SrAg2F8 (I422)

This crystal was built from MgCu2F8 (I422; itself a constructed crystal) by replacing Cu by Ag, then replacing Mg by Sr.

VASP relaxed the cell in HSE06, with PBE PAW potentials (F, Sr_sv, Ag), a 520 eV cutoff, Gaussian smearing of 0.02 eV, 25% exact exchange screened at 0.2 1/Å, and energies, forces and stresses corrected to twice the k-points along each axis by r2SCAN's change. That geometry also served for G0W0@PBEsol (VASP). A copy was also relaxed with r2SCAN (VASP).

Computing times, on virtual CPUs of a shared Intel Xeon server
Method | k-points | One run
HSE06 (VASP) | 3×3×3 | not given
r2SCAN (VASP) | 6×6×6 | not given
MS2 (GPAW) | 6×6×6 | 6.6 min on 8 CPUs
LC-ωPBE (VASP) | 4×4×4 | not given
G0W0@PBEsol (VASP) | 4×4×4 | not given
G0W0+BSE (VASP) | 6×6×6 | not given
One run is the wall time to compute the 11-atom cell from scratch, at fixed geometry with those k-points, plus any analysis of its bands, orbitals and charges, which differs between methods. Semilocal runs correct the energies, forces and stresses of HSE06 (VASP) for a coarse k-mesh, and a single run's time leaves them out. The time of a method with +BSE in its name includes its semilocal bands and screening, but not the run whose gap it borrows.

The G0W0@PBEsol gap is rough, as its basis and k-mesh aren't fully converged. Optical values are for the mean permittivity over polarisations, from direct transitions, broadened by 0.1 eV or more, and lack excitons, local fields and phonons. They have a k-mesh of their own (12×12×12), which can leave them a few per cent off. The onset of absorption is not the band gap. In tests on known crystals, it was typically 23% too low in PBEsol and 8% too low in r2SCAN. For G0W0@PBEsol they come from the transitions of r2SCAN, all moved by the difference between the direct gaps, which can jump by a few tenths of an eV where that gap changes its k-point or its bands. For HSE06 they come from its own bands, often on a coarser mesh. In tests on transparent crystals, the index at 589 nm was typically 11% too high in PBEsol and 6% too high in r2SCAN, and 3 or 4% off with the hybrid HSE06. The HSE06 k-mesh is coarse, which can put its gap about 0.05 eV off.

{"space_group": "I422 (No. 97)", "abc_angstrom": [5.695, 5.695, 11.249], "angles": [90, 90, 90], "sites": [["F", "16k", 0.3216, 0.1619, 0.1319], ["Sr", "2a", 0, 0, 0], ["Ag", "4d", 0, 0.5, 0.25]]}

Property | Method and value
Band gap (eV) | HSE06 gives 3.77, G0W0@PBEsol gives 5.11, r2SCAN gives 1.89
Formation energy (eV/atom) | HSE06 gives −1.878, r2SCAN gives −2.060
Volume per atom (Å³) | HSE06 gives 16.59, r2SCAN gives 15.84
Onset of strong absorption (10 per μm), in eV | r2SCAN gives 3.46
Reflectance at 589 nm (%) | HSE06 gives 5.6, G0W0@PBEsol gives 5.0, r2SCAN gives 10.1

In HSE06 the gap is indirect. In VASP, PBEsol gives a reflectance at 589 nm of 12.2% (while in GPAW it gives 10.1%). The hybrid LC-ωPBE in the program VASP disagrees on the onset of strong absorption (10 per μm), giving 9.95 eV. Excitons were added by the Bethe-Salpeter equation (G0W0+BSE, in VASP), on r2SCAN bands moved rigidly to the gap of G0W0@PBEsol. In tests, such excitons' binding energies lay 10 to 90% above those of published calculations. The ions are held still. In a polar crystal their screening weakens the real binding, at times severalfold if it is well under 1 eV. In G0W0+BSE, the lowest direct exciton's binding energy is 4.40 eV. The binding energy counts from the smallest direct gap, and that exciton is dark or weak.

At 0 K, local-orbital vdW-DF-cx in the program SIESTA finds no imaginary vibration at the zone centre.